Relaxed crystal structures

LiCuF6 (Fm-3m), no spin, relaxed in r2SCAN:
{"group": "Fm-3m", "cell": {"a": 7.519}, "sites": [["Cu", "4a", 0, 0, 0], ["Li", "4b", 0.5, 0.5, 0.5], ["F", "24e", 0.2334, 0, 0]]}

CsCuF6 (P42/mcm), relaxed in r2SCAN:
{"group": "P4_2/mcm", "cell": {"a": 5.272, "c": 10.45}, "sites": [["Cu", "2a", 0, 0, 0], ["Cs", "2d", 0.5, 0.5, 0.25], ["F", "4j", 0.2366, 0.2366, 0.5], ["F", "8o", 0.1659, 0.1659, 0.1193]]}
